Relaxed surfaces of AgLiF6 (R-3)

Miller indices refer to the conventional cell with roughly a = 4.8 Å, c = 13.5 Å. A slab's termination, or an adsorbate's site, needn't be the most stable one. Unless it was free, the lattice is the bulk crystal's, which may come from another functional.

A (01-12) slab (3 Ag, 18 F and 3 Li atoms), relaxed in r2SCAN+rVV10:
24
Lattice="4.8432 0 0 0 5.2884 0 0 0 24.9613" pbc="T T F"
F 0.717 0.629 7.161
F 4.024 2.462 8.326
F 3.311 5.158 8.331
Ag 0 0.843 8.874
Li 2.478 3.517 9.033
F 1.538 1.815 9.395
F 0.809 4.501 9.4
F 4.111 1.075 10.621
F 3.235 3.699 10.79
F 1.634 0.258 11.909
F 0.908 2.965 11.871
Li 0 1.28 12.481
Ag 2.422 3.924 12.481
F 3.209 2.301 13.052
F 3.935 4.882 13.09
F 1.608 4.149 14.172
F 0.732 1.484 14.34
F 3.305 0.745 15.566
F 4.034 3.346 15.561
Li 2.365 4.331 15.929
Ag 0 1.716 16.088
F 0.819 0.097 16.636
F 1.532 2.69 16.63
F 4.127 1.93 17.8

A (0001) slab (6 Ag, 36 F and 6 Li atoms), relaxed in r2SCAN+rVV10:
48
Lattice="4.8432 0 0 0 8.3886 0 0 0 27.8663" pbc="T T F"
F 3.241 0.224 8.302
F 3.316 5.464 8.334
F 0.697 6.863 8.325
F 0.877 1.438 8.357
F 3.16 2.855 8.371
F 0.768 4.184 8.385
Li 0.01 8.348 9.314
Ag 2.424 1.51 9.421
Ag 4.827 5.503 9.43
F 1.625 0.085 10.458
F 4.004 1.419 10.495
F 4.047 6.949 10.458
F 1.641 2.77 10.592
F 4.073 4.212 10.59
F 1.524 5.598 10.559
Li 2.419 6.955 11.644
Li 0.002 2.825 11.718
F 0.749 1.335 12.821
F 3.207 2.86 12.847
F 0.881 4.188 12.838
F 3.185 5.541 12.845
F 0.779 7.073 12.816
F 3.305 8.365 12.827
Ag 0 0 13.933
Ag 2.422 4.194 13.933
F 1.538 0.024 15.039
F 4.064 1.316 15.05
F 1.658 2.848 15.021
F 3.962 4.201 15.028
F 1.636 5.529 15.02
F 4.094 7.053 15.046
Li 4.841 5.563 16.148
Li 2.424 1.433 16.222
F 3.319 2.79 17.307
F 0.771 4.176 17.276
F 3.202 5.619 17.274
F 0.796 1.439 17.408
F 0.839 6.97 17.371
F 3.218 8.303 17.409
Ag 0.016 2.885 18.437
Ag 2.419 6.879 18.445
Li 4.834 0.041 18.553
F 4.146 1.525 19.541
F 1.527 2.924 19.532
F 4.075 4.204 19.482
F 1.683 5.534 19.495
F 3.966 6.95 19.509
F 1.602 8.165 19.564

A (2-1-16) slab (7 Ag, 42 F and 7 Li atoms), relaxed in r2SCAN+rVV10:
56
Lattice="7.171 0 0 -3.271 7.7246 0 0 0 26.9582" pbc="T T F"
F 0.527 3.411 7.1
F -0.382 5.893 7.24
F 5.339 3.927 8.235
Ag -0.05 4.536 8.475
F 1.733 5.164 8.676
F 3.965 0.18 8.848
F 2.926 2.594 8.81
Li 3.497 4.374 8.76
F 0.293 3.148 9.744
F 1.544 0.615 9.937
F -0.662 5.668 9.883
Ag 3.29 1.32 10.167
Li -0.265 1.402 10.312
F 5.028 2.051 10.364
F 3.993 4.784 10.529
F 2.985 7.237 10.489
F 3.647 0.042 11.509
F 2.613 2.503 11.507
F 1.563 5.219 11.575
Li -0.303 5.919 11.781
Ag 3.289 5.945 11.848
F -0.931 4.048 12.116
F -2.148 6.656 12.105
F 0.08 1.579 12.195
F 4.811 2.055 13.208
F 3.607 4.644 13.179
F 2.594 7.102 13.17
Ag -0.629 2.77 13.479
Li 2.956 2.77 13.479
F 1.102 3.485 13.75
F 2.305 0.896 13.779
F 0.048 6.163 13.788
F -0.327 1.492 14.842
F -1.339 3.962 14.763
F -2.381 6.609 14.853
Ag -0.648 7.32 15.11
Li 2.944 7.346 15.177
F 4.35 0.321 15.383
F 2.266 5.498 15.449
F 3.3 3.037 15.452
F 1.919 0.756 16.429
F -0.343 6.028 16.47
F 0.885 3.49 16.594
Li -0.993 4.139 16.646
Ag 2.623 4.22 16.792
F 4.368 4.926 17.021
F 3.304 7.597 17.075
F 5.62 2.392 17.215
F 2.987 2.947 18.149
F 1.948 5.36 18.11
Li 2.416 1.167 18.199
F 4.18 0.376 18.282
Ag 5.963 1.005 18.483
F 0.574 1.614 18.723
F 3.024 7.372 19.718
F 5.386 2.129 19.858

A (11-26) slab (7 Ag, 42 F and 7 Li atoms), relaxed in r2SCAN+rVV10:
56
Lattice="7.171 0 0 -3.271 7.7246 0 0 0 27.9834" pbc="T T F"
F 1.578 3.878 7.139
F 0.683 1.894 8.644
F -0.514 4.241 8.724
F -1.711 6.919 8.861
Ag 1.27 3.638 8.964
F 3.056 3.016 9.16
Li 4.908 3.65 9.288
F 1.874 5.427 9.28
F 4.446 5.044 10.439
F 5.497 2.287 10.475
F 3.415 7.475 10.452
Ag -2.012 6.778 10.701
F 0.954 3.424 10.838
Li 1.639 6.636 10.769
F -0.271 6.07 10.921
F 1.958 0.787 10.967
F 4.484 0.405 12.029
F 3.429 2.858 12.043
F 2.291 5.477 12.151
Ag 5.158 2.148 12.339
Li 1.539 2.23 12.278
F -0.273 1.463 12.625
F -1.348 3.897 12.621
F -2.314 6.611 12.576
F 1.221 3.608 13.7
F 0.157 6.051 13.668
F 2.231 0.996 13.796
Li -1.698 5.354 13.992
Ag 1.887 5.354 13.992
F 4.815 1.988 14.188
F 3.617 4.657 14.316
F 2.553 7.101 14.283
F 0.148 1.52 15.358
F -1.082 4.097 15.407
F -2.048 6.811 15.363
Ag 1.887 0.836 15.644
Li 5.507 0.754 15.705
F 1.484 5.231 15.833
F 3.617 0.126 15.941
F 2.562 2.578 15.954
F 5.088 2.196 17.017
F 4.045 4.638 17.062
F 2.821 7.285 17.146
Li 2.136 4.072 17.215
Ag -1.385 3.93 17.283
F 1.548 0.696 17.509
F 0.36 3.233 17.531
F -0.671 5.664 17.544
F 1.901 5.281 18.703
Li -1.133 7.058 18.695
F 0.719 7.692 18.824
Ag 2.504 7.07 19.019
F 5.485 3.789 19.122
F 6.363 1.089 19.339
F 4.289 6.467 19.259
F 2.197 6.83 20.844

A (01-12) slab (5 Ag, 30 F and 5 Li atoms), relaxed in r2SCAN+rVV10 with the first 14 atoms held:
40
Lattice="4.8432 0 0 0 5.2884 0 0 0 32.0814" pbc="T T F"
F 3.206 2.289 13.022
F 3.96 4.868 13.048
F 1.667 4.149 14.201
F 0.754 1.481 14.32
F 3.305 0.762 15.473
F 4.059 3.341 15.499
Ag 0 1.706 16.041
Li 2.422 4.35 16.041
F 0.784 0.072 16.582
F 1.539 2.65 16.608
F 4.089 1.931 17.761
F 3.176 4.552 17.88
F 0.883 3.833 19.033
F 1.637 1.123 19.059
F 0.708 0.631 7.147
F 4.004 2.463 8.301
F 3.297 5.157 8.307
Ag 4.825 0.846 8.855
Li 2.462 3.519 9.015
F 1.513 1.822 9.388
F 0.793 4.509 9.392
F 4.087 1.077 10.599
F 3.201 3.699 10.773
F 1.636 0.265 11.93
F 0.892 2.976 11.898
Li 4.828 1.275 12.438
Ag 2.423 3.924 12.483
Li 0.015 2.138 19.643
Ag 2.42 4.777 19.598
F 3.951 0.436 20.183
F 3.207 3.147 20.151
F 1.642 5.001 21.308
F 0.756 2.336 21.483
F 3.33 1.591 22.693
F 4.05 4.191 22.69
Li 2.381 5.182 23.066
Ag 0.018 2.566 23.226
F 0.839 0.949 23.78
F 1.546 3.544 23.774
F 4.135 2.782 24.935
